Relaxed crystal structures

Y2(CN2)3 (C2/m), relaxed in r2SCAN:
{"group": "C2/m", "cell": {"a": 14.298, "b": 3.776, "c": 5.22, "beta": 96.11}, "sites": [["Y", "4i", 0.1342, 0, 0.5704], ["C", "2a", 0, 0, 0], ["C", "4i", 0.3283, 0, 0.9055], ["N", "4i", 0.0115, 0, 0.2354], ["N", "4i", 0.3102, 0, 0.668], ["N", "4i", 0.3429, 0, 0.1376]]}

Y3Bi(CN2)6 (R3), relaxed in r2SCAN:
{"group": "R3", "cell": {"a": 6.528, "c": 29.747}, "sites": [["Bi", "3a", 0, 0, 0.3377], ["Y", "3a", 0, 0, 0.1642], ["Y", "3a", 0, 0, 0.6625], ["Y", "3a", 0, 0, 0.8363], ["C", "9b", 0.2951, 0.0071, 0.2501], ["C", "9b", 0.7021, -0.013, 0.75], ["N", "9b", 0.2573, 0.9263, 0.2883], ["N", "9b", 0.3282, 0.0864, 0.2119], ["N", "9b", 0.7393, 0.0488, 0.7107], ["N", "9b", 0.6713, 0.923, 0.7893]]}

Sr2Y2(CN2)5 (C2/m), relaxed in r2SCAN:
{"group": "C2/m", "cell": {"a": 27.102, "b": 3.881, "c": 5.274, "beta": 96.65}, "sites": [["Y", "4i", 0.0707, 0, 0.5177], ["Sr", "4i", 0.6912, 0, 0.836], ["C", "2a", 0, 0, 0], ["C", "4i", 0.5884, 0, 1.0261], ["C", "4i", 0.1876, 0, 0.3477], ["N", "4i", 0.0043, 0, 0.7715], ["N", "4i", 0.595, 0, 0.7979], ["N", "4i", 0.5841, 0, 0.2526], ["N", "4i", 0.1639, 0, 0.5321], ["N", "4i", 0.2118, 0, 0.1648]]}

Ba2Y2(CN2)5 (C2/m), relaxed in r2SCAN:
{"group": "C2/m", "cell": {"a": 27.664, "b": 4.006, "c": 5.275, "beta": 88.19}, "sites": [["Y", "4i", 0.0688, 0, 0.5128], ["Ba", "4i", 0.6848, 0, 0.8825], ["C", "2a", 0, 0, 0], ["C", "4i", 0.5825, 0, 0.0197], ["C", "4i", 0.1864, 0, 0.3851], ["N", "4i", -0.0041, 0, 0.7698], ["N", "4i", 0.5804, 0, 0.788], ["N", "4i", 0.5907, 0, 0.2472], ["N", "4i", 0.1566, 0, 0.5632], ["N", "4i", 0.2161, 0, 0.2078]]}

KY2(CN)(CN2)3 (P21/m), relaxed in r2SCAN:
{"group": "P2_1/m", "cell": {"a": 21.056, "b": 3.786, "c": 5.213, "beta": 95.05}, "sites": [["K", "2e", 0.4202, 0.75, 0.1959], ["Y", "2e", 0.2608, 0.25, 0.5494], ["Y", "2e", 0.0785, 0.25, 0.4247], ["C", "2e", 0.1696, 0.25, -0.0127], ["C", "2e", 0.2842, 0.75, 0.0679], ["C", "2e", 0.0531, 0.75, 0.9026], ["C", "2e", 0.4384, 0.25, 0.7193], ["N", "2e", 0.1766, 0.25, 0.2223], ["N", "2e", 0.1626, 0.25, 0.7518], ["N", "2e", 0.2935, 0.75, 0.304], ["N", "2e", 0.2796, 0.75, 0.8339], ["N", "2e", 0.0408, 0.75, 0.6656], ["N", "2e", 0.063, 0.75, 0.1341], ["N", "2e", 0.3843, 0.25, 0.6468]]}

Y2Sn(CN2)4 (P21/m), relaxed in r2SCAN:
{"group": "P2_1/m", "cell": {"a": 20.607, "b": 3.781, "c": 5.244, "beta": 93.72}, "sites": [["Sn", "2e", 0.4212, 0.75, 0.358], ["Y", "2e", 0.2652, 0.25, 0.5295], ["Y", "2e", 0.0798, 0.25, 0.4162], ["C", "2e", 0.1723, 0.25, 0.9726], ["C", "2e", 0.2916, 0.75, 1.0471], ["C", "2e", 0.0541, 0.75, 0.8966], ["C", "2e", 0.397, 0.25, 0.8443], ["N", "2e", 0.181, 0.25, 0.2057], ["N", "2e", 0.1638, 0.25, 0.7399], ["N", "2e", 0.3069, 0.75, 0.2812], ["N", "2e", 0.2782, 0.75, 0.8205], ["N", "2e", 0.0415, 0.75, 0.662], ["N", "2e", 0.0643, 0.75, 0.126], ["N", "2e", 0.3808, 0.25, 0.6131], ["N", "2e", 0.4122, 0.25, 1.0715]]}

Ba2Y2(CN2)5 (C2/m), relaxed in PBEsol:
{"group": "C2/m", "cell": {"a": 27.304, "b": 3.972, "c": 5.263, "beta": 88.17}, "sites": [["Y", "4i", 0.069, 0, 0.5165], ["Ba", "4i", 0.6846, 0, 0.8861], ["C", "2a", 0, 0, 0], ["C", "4i", 0.5824, 0, 0.0247], ["C", "4i", 0.1867, 0, 0.3866], ["N", "4i", 0.9953, 0, 0.7684], ["N", "4i", 0.5802, 0, 0.7912], ["N", "4i", 0.5913, 0, 0.2534], ["N", "4i", 0.157, 0, 0.5691], ["N", "4i", 0.2162, 0, 0.2049]]}

K2Y4(CN2)7 (C2/m), relaxed in r2SCAN:
{"group": "C2/m", "cell": {"a": 36.714, "b": 3.841, "c": 5.249, "beta": 85.49}, "sites": [["K", "4i", 0.2276, 0, 0.2581], ["Y", "4i", 0.052, 0, 0.5021], ["Y", "4i", 0.6407, 0, 0.2439], ["C", "2a", 0, 0, 0], ["C", "4i", 0.566, 0, 0.0062], ["C", "4i", 0.1268, 0, 0.7388], ["C", "4i", 0.6918, 0, 0.7517], ["N", "4i", 0.0043, 0, 0.2286], ["N", "4i", 0.5728, 0, 0.2344], ["N", "4i", 0.5606, 0, 0.7822], ["N", "4i", 0.1198, 0, 0.5111], ["N", "4i", 0.1325, 0, 0.9625], ["N", "4i", 0.6874, 0, 0.5234], ["N", "4i", 0.6977, 0, 0.9786]]}

RbY3(CN2)5 (P21/m), relaxed in r2SCAN:
{"group": "P2_1/m", "cell": {"a": 25.849, "b": 3.833, "c": 5.238, "beta": 88.08}, "sites": [["Rb", "2e", 0.4666, 0.25, 0.2559], ["Y", "2e", 0.063, 0.25, 0.3849], ["Y", "2e", 0.2104, 0.25, 0.4234], ["Y", "2e", 0.3364, 0.75, 0.1945], ["C", "2e", 0.043, 0.75, 0.8759], ["C", "2e", 0.1367, 0.25, 0.9041], ["C", "2e", 0.2305, 0.75, 0.9321], ["C", "2e", 0.3167, 0.25, 0.6843], ["C", "2e", 0.409, 0.75, 0.7233], ["N", "2e", 0.0332, 0.75, 0.6455], ["N", "2e", 0.0509, 0.75, 0.1019], ["N", "2e", 0.143, 0.25, 0.1344], ["N", "2e", 0.1304, 0.25, 0.6738], ["N", "2e", 0.2403, 0.75, 0.1625], ["N", "2e", 0.2225, 0.75, 0.7062], ["N", "2e", 0.3063, 0.25, 0.4546], ["N", "2e", 0.3252, 0.25, 0.9098], ["N", "2e", 0.4007, 0.75, 0.4953], ["N", "2e", 0.4188, 0.75, 0.9511]]}

RbY(CN2)2 (Pbcn), relaxed in r2SCAN:
{"group": "Pbcn", "cell": {"a": 9.646, "b": 8.542, "c": 6.578}, "sites": [["Y", "4c", 0, 0.1082, 0.25], ["Rb", "4c", 0, 0.6137, 0.25], ["C", "8d", 0.2608, 0.3599, 0.3971], ["N", "8d", 0.1478, 0.3066, 0.3567], ["N", "8d", 0.3761, 0.4148, 0.4388]]}

RbY3(CN2)5 (Pnna), relaxed in r2SCAN:
{"group": "Pnna", "cell": {"a": 6.469, "b": 9.791, "c": 19.61}, "sites": [["Rb", "4c", 0.25, 0, 0.4509], ["Y", "4c", 0.25, 0, 0.047], ["Y", "4c", 0.25, 0, 0.2388], ["Y", "4c", 0.25, 0, 0.6629], ["C", "8e", 0.8997, 0.2421, 0.0546], ["C", "8e", 0.3901, 0.2547, 0.1609], ["C", "4d", 0.9466, 0.25, 0.25], ["N", "8e", 0.9488, 0.1318, 0.0286], ["N", "8e", 0.3377, 0.1395, 0.1446], ["N", "8e", 0.9491, 0.1265, 0.2585], ["N", "8e", 0.4383, 0.1292, 0.3216], ["N", "8e", 0.8545, 0.1474, 0.4218]]}

RbY3(CN2)5 (C2/c), relaxed in r2SCAN:
{"group": "C2/c", "cell": {"a": 10.255, "b": 19.572, "c": 6.49, "beta": 105.36}, "sites": [["Rb", "4e", 0, 0.449, 0.25], ["Y", "4e", 0, 0.0458, 0.25], ["Y", "4e", 0, 0.2398, 0.25], ["Y", "4e", 0, 0.6647, 0.25], ["C", "8f", 0.2448, 0.0535, 0.0462], ["C", "8f", 0.2545, 0.1615, 0.4511], ["C", "4c", 0.25, 0.25, 0], ["N", "8f", 0.1321, 0.0266, 1.0081], ["N", "8f", 0.1364, 0.1444, 0.3922], ["N", "8f", 0.1329, 0.2579, 1.0072], ["N", "8f", 0.1265, 0.3204, 0.4937], ["N", "8f", 0.143, 0.4216, 0.912]]}
